Relaxed structures: I4/mcm Cr5B3(101) on Immm Na2PtO2(010)

3 cells of Cr5B3(101) on 3 of Na2PtO2(010), with [13-1] along [100]; the film is strained by +1.5% and −4.7% in the plane and +0.8% along its normal. The learned potential PET-MAD placed the film on the substrate, for up to three pairs of terminations. DFT then relaxed up to 6 Å on each side of the interface, with the rest of the substrate held and the rest of the film rigid, and the same atoms of each slab alone.

The interface (45 B, 75 Cr, 48 Na, 48 O and 24 Pt atoms), relaxed in r2SCAN+rVV10:
240
Lattice="-9.4078 0 0 -3.1359 -9.351 0 0 0 43.2" pbc="T T F"
Na -10.976 -7.538 7.025
Na -7.84 -7.538 7.025
Na -4.704 -7.538 7.025
O -9.408 -5.973 7.011
O -6.272 -5.973 7.011
O -3.136 -5.973 7.011
Pt -7.842 -4.676 7.047
Pt -4.706 -4.676 7.047
Pt -1.57 -4.676 7.047
O -9.409 -3.376 7.005
O -6.273 -3.376 7.005
O -3.137 -3.376 7.005
Na -7.838 -1.811 7.029
Na -4.702 -1.811 7.029
Na -1.566 -1.811 7.029
O -10.979 -8.036 9.25
O -7.843 -8.036 9.25
O -4.707 -8.036 9.25
O -7.841 -1.317 9.25
O -4.705 -1.317 9.25
O -1.569 -1.317 9.25
Pt -6.274 -0.002 9.207
Pt -3.138 -0.002 9.207
Pt -0.002 -0.002 9.207
Na -9.412 -6.289 9.284
Na -6.276 -6.289 9.284
Na -3.14 -6.289 9.284
Na -9.407 -3.061 9.284
Na -6.271 -3.061 9.284
Na -3.135 -3.061 9.284
Na -10.976 -7.705 11.539
Na -7.84 -7.705 11.539
Na -4.704 -7.705 11.539
O -9.408 -6 11.539
O -6.272 -6 11.539
O -3.136 -6 11.539
Pt -7.84 -4.676 11.539
Pt -4.704 -4.676 11.539
Pt -1.568 -4.676 11.539
O -9.408 -3.351 11.539
O -6.272 -3.351 11.539
O -3.136 -3.351 11.539
Na -7.84 -1.646 11.539
Na -4.704 -1.646 11.539
Na -1.568 -1.646 11.539
O -10.976 -8.026 13.808
O -7.84 -8.026 13.808
O -4.704 -8.026 13.808
Na -9.408 -6.321 13.808
Na -6.272 -6.321 13.808
Na -3.136 -6.321 13.808
Na -9.408 -3.03 13.808
Na -6.272 -3.03 13.808
Na -3.136 -3.03 13.808
O -7.84 -1.325 13.808
O -4.704 -1.325 13.808
O -1.568 -1.325 13.808
Pt -6.272 0 13.808
Pt -3.136 0 13.808
Pt 0 0 13.808
Na -10.976 -7.705 16.078
Na -7.84 -7.705 16.078
Na -4.704 -7.705 16.078
O -9.408 -6 16.078
O -6.272 -6 16.078
O -3.136 -6 16.078
Pt -7.84 -4.676 16.078
Pt -4.704 -4.676 16.078
Pt -1.568 -4.676 16.078
O -9.408 -3.351 16.078
O -6.272 -3.351 16.078
O -3.136 -3.351 16.078
Na -7.84 -1.646 16.078
Na -4.704 -1.646 16.078
Na -1.568 -1.646 16.078
O -10.963 -8.06 18.286
O -7.828 -8.065 18.315
O -4.693 -8.061 18.331
Na -9.394 -6.354 18.294
Na -6.254 -6.354 18.339
Na -3.135 -6.336 18.347
Na -6.252 -3.04 18.325
O -7.828 -1.345 18.344
Pt -9.398 -0.029 18.326
Pt -6.26 -0.031 18.348
Na -9.418 -3.043 18.365
Na -3.116 -3.029 18.356
O -4.693 -1.342 18.437
O -1.556 -1.34 18.43
Pt -3.123 -0.031 18.38
Na -10.983 -7.718 20.529
O -9.397 -6.062 20.515
Pt -7.835 -4.749 20.547
O -6.272 -3.418 20.537
Na -7.838 -7.834 20.552
Na -4.613 -7.847 20.616
O -6.253 -6.085 20.602
Pt -10.955 -4.732 20.555
Pt -4.691 -4.744 20.587
O -9.384 -3.415 20.646
O -3.121 -3.414 20.577
Na -7.84 -1.665 20.597
O -3.129 -6.042 20.662
Na -4.679 -1.748 20.818
Na -1.519 -1.608 20.839
Pt -11.982 -9.159 22.741
Na -9.318 -6.388 22.683
Na -6.516 -3.583 22.707
O -8.031 -8.213 22.834
Na -6.492 -6.563 22.801
Na -2.821 -3.623 22.757
Na -3.5 -6.512 23.133
Na -9.371 -2.619 23.352
O -2.087 -1.595 23.443
Pt -3.385 -0.05 23.384
Pt -6.201 -0.199 23.606
O -4.742 -2.859 23.701
O -10.942 -6.582 24.013
O -7.205 -1.941 24.035
B -12.42 -9.228 24.689
O -5.272 -6.613 24.668
B -3.942 -3.046 24.79
B -8.238 -5.673 24.947
Cr -2.293 -1.667 25.221
Cr -10.773 -7.906 25.297
Cr -5.953 -2.653 25.295
Cr -4.806 -8.493 25.397
Cr -10.259 -5.628 25.372
Cr -6.411 -4.846 25.497
Cr -7.799 -1.115 25.584
Cr -6.845 -7.322 25.656
Cr -2.493 -4.157 25.778
B -8.84 -7.093 25.855
B -0.45 -0.955 25.862
B -4.539 -4.064 26.025
Cr -8.631 -9.202 26.25
Cr -4.463 -6.171 26.35
Cr -9.69 -3.03 26.381
B -6.502 -9.339 26.521
B -7.582 -3.107 26.63
B -2.392 -6.189 26.72
Cr -2.975 -8.391 26.863
Cr -4.036 -2.092 26.864
Cr -8.21 -5.236 26.972
B -10.466 -9.181 27.185
B -6.307 -6.074 27.282
B -2.124 -2.884 27.263
Cr -10.077 -7.143 27.656
Cr -5.882 -4.025 27.709
Cr -1.711 -0.887 27.674
Cr -7.754 -7.532 27.778
Cr -8.796 -1.28 27.795
Cr -5.392 -7.937 27.939
Cr -3.546 -4.384 27.855
Cr -6.44 -1.696 27.89
Cr -10.609 -4.818 27.98
B -9.155 -8.99 28.326
B -4.963 -5.867 28.386
B -10.2 -2.738 28.378
Cr -4.109 -0.472 28.647
Cr -3.068 -6.723 28.703
Cr -8.285 -3.589 28.705
B -3.711 -8.844 28.981
B -8.945 -5.743 29.004
B -4.763 -2.592 28.982
Cr -10.992 -8.962 29.305
Cr -6.818 -5.845 29.332
Cr -2.636 -2.708 29.327
B -6.693 -7.999 29.625
B -2.505 -4.879 29.649
B -7.725 -1.757 29.621
Cr -8.705 -7.725 30.057
Cr -4.521 -4.589 30.081
Cr -9.742 -1.47 30.059
Cr -4.922 -7.052 30.202
Cr -10.148 -3.935 30.202
Cr -5.967 -0.818 30.202
Cr -10.557 -6.39 30.331
Cr -6.376 -3.273 30.331
Cr -2.195 -0.156 30.331
B -7.341 -9.227 30.769
B -3.16 -6.11 30.769
B -8.386 -2.993 30.769
Cr -3.024 -8.271 31.063
Cr -8.251 -5.154 31.063
Cr -4.069 -2.037 31.063
B -10.309 -8.359 31.402
B -6.128 -5.242 31.402
B -1.947 -2.125 31.402
Cr -6.79 -7.378 31.7
Cr -2.608 -4.261 31.7
Cr -7.835 -1.144 31.7
B -4.879 -8.236 32.011
B -10.105 -5.119 32.011
B -5.924 -2.002 32.011
Cr -8.639 -9.297 32.459
Cr -4.457 -6.18 32.459
Cr -9.684 -3.063 32.459
Cr -11.525 -6.573 32.569
Cr -7.343 -3.456 32.569
Cr -3.162 -0.339 32.569
Cr -9.191 -6.936 32.716
Cr -5.009 -3.819 32.716
Cr -0.828 -0.702 32.716
B -3.543 -8.014 33.156
B -8.77 -4.897 33.156
B -4.588 -1.78 33.156
Cr -11.043 -8.845 33.452
Cr -6.862 -5.728 33.452
Cr -2.681 -2.611 33.452
B -7.558 -7.86 33.757
B -3.377 -4.743 33.757
B -8.604 -1.626 33.757
Cr -5.454 -7.939 34.028
Cr -10.681 -4.822 34.028
Cr -6.5 -1.705 34.028
B -10.452 -7.026 34.395
B -6.271 -3.909 34.395
B -2.089 -0.792 34.395
Cr -3.064 -6.712 34.817
Cr -8.29 -3.595 34.817
Cr -4.109 -0.478 34.817
Cr -3.542 -9.111 35.106
Cr -9.133 -8.566 35.087
Cr -8.769 -5.994 35.106
Cr -4.952 -5.449 35.087
Cr -4.588 -2.877 35.106
Cr -10.179 -2.332 35.087
B -11.116 -8.222 35.565
B -6.934 -5.104 35.565
B -2.753 -1.988 35.565
Cr -6.773 -7.245 35.693
Cr -2.592 -4.128 35.693
Cr -7.819 -1.011 35.693
B -4.701 -7.426 35.97
B -9.928 -4.309 35.97
B -5.746 -1.192 35.97
Cr -10.623 -6.24 36.294
Cr -6.441 -3.123 36.294
Cr -2.26 -0.006 36.294

The strained slab of I4/mcm Cr5B3(101) alone (45 B and 75 Cr atoms), relaxed in r2SCAN+rVV10:
120
Lattice="-9.4078 0 0 -3.1359 -9.351 0 0 0 25.6" pbc="T T F"
B -12.309 -9.139 7.034
B -8.127 -6.022 7.034
B -3.946 -2.905 7.034
Cr -4.756 -8.512 7.748
Cr -10.833 -7.847 7.66
Cr -9.982 -5.395 7.748
Cr -6.652 -4.729 7.66
Cr -5.801 -2.278 7.748
Cr -2.471 -1.613 7.66
B -8.839 -7.258 7.893
Cr -6.766 -7.33 7.893
Cr -2.585 -4.213 7.893
B -4.658 -4.141 7.893
Cr -7.812 -1.096 7.893
B -0.477 -1.024 7.893
Cr -8.611 -9.273 8.498
Cr -4.43 -6.156 8.498
Cr -9.656 -3.039 8.498
B -6.509 -9.299 8.832
B -2.328 -6.182 8.832
B -7.555 -3.065 8.832
Cr -2.973 -8.345 9.151
Cr -8.2 -5.229 9.151
Cr -4.018 -2.111 9.151
B -10.446 -9.157 9.417
B -6.264 -6.04 9.417
B -2.083 -2.923 9.417
Cr -10.05 -7.125 9.88
Cr -5.869 -4.008 9.88
Cr -1.688 -0.891 9.88
Cr -7.723 -7.494 9.987
Cr -3.542 -4.377 9.987
Cr -8.768 -1.26 9.987
Cr -5.372 -7.917 10.161
Cr -10.598 -4.8 10.161
Cr -6.417 -1.683 10.161
B -9.125 -8.966 10.545
B -4.944 -5.849 10.545
B -10.17 -2.732 10.545
Cr -3.051 -6.694 10.897
Cr -8.277 -3.577 10.897
Cr -4.096 -0.46 10.897
B -3.705 -8.831 11.214
B -8.932 -5.714 11.214
B -4.751 -2.597 11.214
Cr -10.973 -8.941 11.516
Cr -6.792 -5.824 11.516
Cr -2.611 -2.707 11.516
B -6.686 -7.975 11.831
B -2.505 -4.858 11.831
B -7.731 -1.741 11.831
Cr -8.694 -7.699 12.273
Cr -4.513 -4.582 12.273
Cr -9.739 -1.465 12.273
Cr -4.915 -7.034 12.406
Cr -10.141 -3.917 12.406
Cr -5.96 -0.8 12.406
Cr -10.55 -6.371 12.535
Cr -6.369 -3.254 12.535
Cr -2.187 -0.137 12.535
B -7.334 -9.208 12.973
B -3.152 -6.091 12.973
B -8.379 -2.974 12.973
Cr -3.017 -8.252 13.267
Cr -8.243 -5.135 13.267
Cr -4.062 -2.018 13.267
B -10.302 -8.341 13.606
B -6.121 -5.224 13.606
B -1.939 -2.107 13.606
Cr -6.782 -7.359 13.904
Cr -2.601 -4.242 13.904
Cr -7.828 -1.125 13.904
B -4.871 -8.217 14.215
B -10.098 -5.1 14.215
B -5.917 -1.983 14.215
Cr -8.631 -9.278 14.662
Cr -4.45 -6.161 14.662
Cr -9.677 -3.044 14.662
Cr -11.517 -6.554 14.773
Cr -7.336 -3.437 14.773
Cr -3.155 -0.32 14.773
Cr -9.183 -6.918 14.919
Cr -5.002 -3.801 14.919
Cr -0.821 -0.684 14.919
B -3.536 -7.996 15.36
B -8.762 -4.879 15.36
B -4.581 -1.762 15.36
Cr -11.036 -8.827 15.656
Cr -6.855 -5.71 15.656
Cr -2.673 -2.593 15.656
B -7.551 -7.842 15.96
B -3.37 -4.725 15.96
B -8.596 -1.608 15.96
Cr -5.447 -7.921 16.232
Cr -10.674 -4.804 16.232
Cr -6.492 -1.687 16.232
B -10.445 -7.007 16.6
B -6.263 -3.89 16.6
B -2.082 -0.773 16.6
Cr -3.056 -6.693 17.021
Cr -8.283 -3.576 17.021
Cr -4.102 -0.459 17.021
Cr -3.535 -9.093 17.31
Cr -9.126 -8.548 17.291
Cr -8.761 -5.976 17.31
Cr -4.945 -5.431 17.291
Cr -4.58 -2.859 17.31
Cr -10.171 -2.314 17.291
B -11.108 -8.203 17.769
B -6.927 -5.086 17.769
B -2.746 -1.969 17.769
Cr -6.766 -7.226 17.897
Cr -2.585 -4.109 17.897
Cr -7.811 -0.992 17.897
B -4.694 -7.408 18.174
B -9.92 -4.291 18.174
B -5.739 -1.174 18.174
Cr -5.389 -9.339 18.498
Cr -10.616 -6.222 18.498
Cr -6.434 -3.105 18.498

The interface (45 B, 75 Cr, 48 Na, 48 O and 24 Pt atoms), relaxed in r2SCAN+rVV10:
240
Lattice="-9.4078 0 0 -3.1359 -9.351 0 0 0 43.2" pbc="T T F"
Na -10.976 -7.538 7.097
Na -7.84 -7.538 7.097
Na -4.704 -7.538 7.097
O -9.408 -5.973 7.084
O -6.272 -5.973 7.084
O -3.136 -5.973 7.084
Pt -7.842 -4.676 7.12
Pt -4.706 -4.676 7.12
Pt -1.57 -4.676 7.12
O -9.409 -3.376 7.078
O -6.273 -3.376 7.078
O -3.137 -3.376 7.078
Na -7.838 -1.811 7.102
Na -4.702 -1.811 7.102
Na -1.566 -1.811 7.102
O -10.979 -8.036 9.322
O -7.843 -8.036 9.322
O -4.707 -8.036 9.322
O -7.841 -1.317 9.323
O -4.705 -1.317 9.323
O -1.569 -1.317 9.323
Pt -6.274 -0.002 9.279
Pt -3.138 -0.002 9.279
Pt -0.002 -0.002 9.279
Na -9.412 -6.289 9.357
Na -6.276 -6.289 9.357
Na -3.14 -6.289 9.357
Na -9.407 -3.061 9.356
Na -6.271 -3.061 9.356
Na -3.135 -3.061 9.356
Na -10.976 -7.705 11.611
Na -7.84 -7.705 11.611
Na -4.704 -7.705 11.611
O -9.408 -6 11.611
O -6.272 -6 11.611
O -3.136 -6 11.611
Pt -7.84 -4.676 11.611
Pt -4.704 -4.676 11.611
Pt -1.568 -4.676 11.611
O -9.408 -3.351 11.611
O -6.272 -3.351 11.611
O -3.136 -3.351 11.611
Na -7.84 -1.646 11.611
Na -4.704 -1.646 11.611
Na -1.568 -1.646 11.611
O -10.976 -8.026 13.881
O -7.84 -8.026 13.881
O -4.704 -8.026 13.881
Na -9.408 -6.321 13.881
Na -6.272 -6.321 13.881
Na -3.136 -6.321 13.881
Na -9.408 -3.03 13.881
Na -6.272 -3.03 13.881
Na -3.136 -3.03 13.881
O -7.84 -1.325 13.881
O -4.704 -1.325 13.881
O -1.568 -1.325 13.881
Pt -6.272 0 13.881
Pt -3.136 0 13.881
Pt 0 0 13.881
Na -10.976 -7.705 16.15
Na -7.84 -7.705 16.15
Na -4.704 -7.705 16.15
O -9.408 -6 16.15
O -6.272 -6 16.15
O -3.136 -6 16.15
Pt -7.84 -4.676 16.15
Pt -4.704 -4.676 16.15
Pt -1.568 -4.676 16.15
O -9.408 -3.351 16.15
O -6.272 -3.351 16.15
O -3.136 -3.351 16.15
Na -7.84 -1.646 16.15
Na -4.704 -1.646 16.15
Na -1.568 -1.646 16.15
O -7.825 -8.066 18.285
O -10.963 -8.061 18.393
Na -9.431 -6.311 18.393
Na -6.211 -6.315 18.393
Na -6.262 -3.038 18.42
O -4.684 -1.342 18.401
Pt -6.26 -0.031 18.379
Pt -3.118 -0.025 18.437
O -4.691 -8.053 18.491
Na -3.118 -6.345 18.491
Na -3.112 -3.068 18.472
Na -9.403 -3.039 18.451
O -7.829 -1.339 18.485
O -1.559 -1.338 18.55
Pt -9.398 -0.024 18.48
Na -7.774 -7.62 20.392
Na -10.834 -7.81 20.647
Pt -7.801 -4.688 20.646
O -9.379 -5.981 20.675
O -6.253 -6.016 20.678
Pt -10.948 -4.702 20.727
Pt -4.659 -4.732 20.706
O -9.377 -3.366 20.721
O -6.212 -3.392 20.665
Na -4.677 -1.632 20.673
O -3.09 -6.064 20.835
O -3.119 -3.393 20.798
Na -7.83 -1.667 20.829
Na -4.769 -7.733 20.858
Na -1.551 -1.728 20.889
O -8.512 -8.227 22.203
O -11.34 -8.857 22.608
O -4.622 -1.428 22.93
Na -9.96 -6.751 22.976
Na -7.194 -6.48 23.006
Na -8.835 -3.61 22.987
Na -5.811 -3.558 22.962
Pt -6.343 -0.345 22.985
Na -3.338 -6.834 23.111
Na -3.233 -3.127 23.134
O -5.423 -7.718 23.341
O -7.318 -2.065 23.471
Pt -3.319 -0.075 23.481
O -1.312 -3.362 23.974
Pt -9.41 -0.606 23.963
B -0.887 -2.375 24.885
B -9.244 -8.851 25.096
Cr -5.424 -7.741 25.116
Cr -6.756 -1.723 25.149
B -4.96 -5.63 25.194
B -3.582 -8.58 25.428
B -8.916 -5.54 25.443
Cr -10.793 -4.622 25.358
B -4.826 -2.457 25.533
Cr -2.008 -0.676 25.849
Cr -10.349 -7.03 25.922
Cr -6.196 -3.949 25.947
Cr -4.428 -0.431 25.977
Cr -3.309 -6.585 26.1
Cr -8.118 -7.426 26.239
Cr -8.586 -3.543 26.176
Cr -3.897 -4.263 26.296
Cr -9.084 -1.211 26.347
B -3.378 -2.221 26.406
B -7.603 -5.385 26.525
B -11.753 -8.445 26.596
Cr -9.913 -9.334 26.995
Cr -5.742 -6.214 27.008
Cr -1.517 -3.055 26.962
B -6.373 -8.335 27.163
B -2.2 -5.172 27.324
B -7.403 -2.094 27.28
Cr -4.256 -8.431 27.554
Cr -9.481 -5.344 27.586
Cr -5.292 -2.186 27.582
B -9.371 -7.476 27.864
B -5.204 -4.338 27.878
B -1.023 -1.198 27.873
Cr -11.352 -7.195 28.323
Cr -7.192 -4.079 28.309
Cr -3.019 -0.955 28.253
Cr -3.414 -3.38 28.447
Cr -7.607 -6.512 28.47
Cr -8.656 -0.263 28.488
Cr -7.984 -8.976 28.577
Cr -3.823 -5.842 28.592
Cr -9.039 -2.731 28.62
B -9.996 -8.691 29.037
B -5.828 -5.57 29.042
B -1.649 -2.442 29.021
Cr -5.691 -7.752 29.311
Cr -10.917 -4.612 29.334
Cr -6.732 -1.508 29.337
B -3.564 -7.836 29.65
B -8.792 -4.723 29.662
B -4.601 -1.599 29.657
Cr -9.443 -6.851 29.965
Cr -5.263 -3.73 29.958
Cr -1.085 -0.612 29.957
B -7.546 -7.7 30.292
B -3.364 -4.583 30.292
B -8.591 -1.466 30.292
Cr -11.295 -8.764 30.738
Cr -7.113 -5.647 30.738
Cr -2.932 -2.53 30.738
Cr -8.961 -9.15 30.852
Cr -4.78 -6.033 30.852
Cr -10.006 -2.916 30.852
Cr -2.447 -6.419 30.963
Cr -7.673 -3.302 30.963
Cr -3.492 -0.185 30.963
B -6.196 -7.483 31.412
B -2.015 -4.366 31.412
B -7.241 -1.249 31.412
Cr -4.296 -8.321 31.722
Cr -9.523 -5.204 31.722
Cr -5.342 -2.087 31.722
B -10.178 -7.333 32.036
B -5.997 -4.216 32.036
B -1.816 -1.099 32.036
Cr -8.052 -7.438 32.366
Cr -3.87 -4.321 32.366
Cr -9.097 -1.204 32.366
B -3.731 -6.48 32.671
B -8.958 -3.363 32.671
B -4.776 -0.246 32.671
Cr -9.928 -9.314 33.074
Cr -5.747 -6.197 33.074
Cr -1.566 -3.08 33.074
Cr -6.151 -8.661 33.251
Cr -1.97 -5.544 33.251
Cr -7.197 -2.427 33.251
Cr -11.782 -7.961 33.377
Cr -7.601 -4.844 33.377
Cr -3.42 -1.727 33.377
B -4.381 -7.7 33.796
B -9.608 -4.583 33.796
B -5.427 -1.466 33.796
Cr -9.502 -6.738 34.07
Cr -5.32 -3.621 34.07
Cr -1.139 -0.504 34.07
B -7.348 -6.831 34.376
B -3.166 -3.714 34.376
B -8.393 -0.597 34.376
Cr -8.065 -8.934 34.732
Cr -3.883 -5.817 34.732
Cr -9.11 -2.7 34.732
B -11.401 -6.686 35.249
B -7.22 -3.569 35.249
B -3.038 -0.452 35.249
Cr -5.669 -7.765 35.396
Cr -10.896 -4.648 35.396
Cr -6.714 -1.531 35.396
Cr -10.317 -8.519 35.561
Cr -3.295 -8.302 35.584
Cr -6.135 -5.402 35.561
Cr -8.522 -5.185 35.584
Cr -1.954 -2.285 35.561
Cr -4.341 -2.068 35.584
B -10.004 -6.504 36.196
B -5.823 -3.387 36.196
B -1.642 -0.27 36.196
Cr -8.097 -7.33 36.286
Cr -3.916 -4.213 36.286
Cr -9.143 -1.096 36.286

The strained slab of I4/mcm Cr5B3(101) alone (45 B and 75 Cr atoms), relaxed in r2SCAN+rVV10:
120
Lattice="-9.4078 0 0 -3.1359 -9.351 0 0 0 25.6" pbc="T T F"
B -9.058 -8.69 7.224
B -4.876 -5.573 7.224
B -10.103 -2.456 7.224
Cr -5.499 -7.634 7.424
Cr -10.726 -4.517 7.424
Cr -6.545 -1.4 7.424
B -3.656 -8.575 7.537
B -8.883 -5.458 7.538
B -4.702 -2.341 7.537
Cr -10.292 -6.938 8.027
Cr -6.111 -3.82 8.028
Cr -1.93 -0.703 8.028
Cr -3.295 -6.576 8.106
Cr -8.521 -3.459 8.106
Cr -4.34 -0.342 8.106
Cr -8.041 -7.327 8.361
Cr -3.86 -4.21 8.361
Cr -9.086 -1.093 8.361
B -11.715 -8.401 8.549
B -7.534 -5.284 8.549
B -3.352 -2.167 8.549
Cr -9.872 -9.259 9.059
Cr -5.691 -6.142 9.059
Cr -1.51 -3.025 9.059
B -6.337 -8.276 9.329
B -2.156 -5.158 9.329
B -7.382 -2.042 9.329
Cr -4.202 -8.363 9.652
Cr -9.428 -5.245 9.652
Cr -5.247 -2.128 9.652
B -9.327 -7.38 9.953
B -5.145 -4.263 9.953
B -0.964 -1.146 9.953
Cr -11.317 -7.121 10.367
Cr -7.136 -4.004 10.367
Cr -2.955 -0.887 10.367
Cr -7.561 -6.417 10.543
Cr -3.38 -3.3 10.542
Cr -8.606 -0.182 10.543
Cr -7.947 -8.893 10.667
Cr -3.766 -5.776 10.667
Cr -8.992 -2.659 10.667
B -9.96 -8.609 11.111
B -5.779 -5.492 11.111
B -1.598 -2.375 11.111
Cr -5.644 -7.669 11.402
Cr -10.87 -4.552 11.402
Cr -6.689 -1.435 11.402
B -3.519 -7.76 11.73
B -8.745 -4.643 11.73
B -4.564 -1.526 11.73
Cr -9.404 -6.773 12.036
Cr -5.223 -3.656 12.036
Cr -1.041 -0.539 12.036
B -7.503 -7.624 12.365
B -3.322 -4.507 12.365
B -8.548 -1.39 12.365
Cr -11.252 -8.688 12.812
Cr -7.071 -5.571 12.812
Cr -2.89 -2.454 12.812
Cr -8.919 -9.074 12.925
Cr -4.737 -5.957 12.925
Cr -9.964 -2.84 12.925
Cr -2.404 -6.344 13.037
Cr -7.631 -3.227 13.037
Cr -3.45 -0.11 13.037
B -6.154 -7.407 13.485
B -1.972 -4.29 13.485
B -7.199 -1.173 13.485
Cr -4.254 -8.245 13.795
Cr -9.48 -5.128 13.795
Cr -5.299 -2.011 13.795
B -10.136 -7.258 14.109
B -5.955 -4.141 14.109
B -1.773 -1.024 14.109
Cr -8.009 -7.362 14.439
Cr -3.828 -4.245 14.439
Cr -9.054 -1.128 14.439
B -3.689 -6.405 14.744
B -8.915 -3.288 14.744
B -4.734 -0.171 14.744
Cr -9.886 -9.238 15.147
Cr -5.704 -6.121 15.147
Cr -1.523 -3.004 15.147
Cr -6.109 -8.585 15.324
Cr -1.928 -5.468 15.324
Cr -7.154 -2.351 15.324
Cr -11.74 -7.886 15.451
Cr -7.558 -4.769 15.451
Cr -3.377 -1.652 15.451
B -4.339 -7.625 15.87
B -9.566 -4.508 15.87
B -5.384 -1.391 15.87
Cr -9.459 -6.663 16.144
Cr -5.278 -3.546 16.144
Cr -1.097 -0.429 16.144
B -7.305 -6.756 16.45
B -3.124 -3.639 16.45
B -8.351 -0.522 16.45
Cr -8.022 -8.859 16.806
Cr -3.841 -5.742 16.806
Cr -9.068 -2.625 16.806
B -11.359 -6.61 17.322
B -7.177 -3.493 17.322
B -2.996 -0.376 17.322
Cr -5.627 -7.689 17.469
Cr -10.853 -4.572 17.469
Cr -6.672 -1.455 17.469
Cr -10.274 -8.443 17.634
Cr -6.093 -5.326 17.634
Cr -1.912 -2.209 17.634
Cr -3.253 -8.227 17.657
Cr -8.479 -5.11 17.657
Cr -4.298 -1.993 17.657
B -9.962 -6.428 18.27
B -5.781 -3.311 18.27
B -1.599 -0.194 18.27
Cr -8.055 -7.255 18.359
Cr -3.874 -4.138 18.359
Cr -9.1 -1.021 18.359
